Relaxed surfaces of TiOBr2 (Imm2)

Miller indices refer to the conventional cell with roughly a = 3.6 Å, b = 12.8 Å, c = 3.8 Å. A slab's termination, or an adsorbate's site, needn't be the most stable one. Unless it was free, the lattice is the bulk crystal's, which may come from another functional.

A (010) slab (4 Br, 2 O and 2 Ti atoms), relaxed in r2SCAN+rVV10:
8
Lattice="3.6445 0 0 0 3.7618 0 0 0 24.7178" pbc="T T F"
Br 1.822 3.755 7.339
Ti 0 0.21 9.154
O 0 1.902 9.16
Br 1.822 3.753 10.967
Br 0 1.872 13.751
O 1.822 0.021 15.558
Ti 1.822 2.091 15.564
Br 0 1.874 17.379

A (010) slab (6 Br, 3 O and 3 Ti atoms), relaxed in r2SCAN+rVV10 with the first 4 atoms held:
12
Lattice="3.6445 0 0 0 3.7618 0 0 0 31.1091" pbc="T T F"
Br 0 1.873 13.741
O 1.822 0.021 15.555
Ti 1.822 2.09 15.555
Br 0 1.873 17.368
Br 1.822 3.755 7.339
Ti 0 0.21 9.154
O 0 1.902 9.16
Br 1.822 3.753 10.967
Br 1.822 3.753 20.142
O 0 1.902 21.949
Ti 0 0.21 21.955
Br 1.822 3.755 23.77
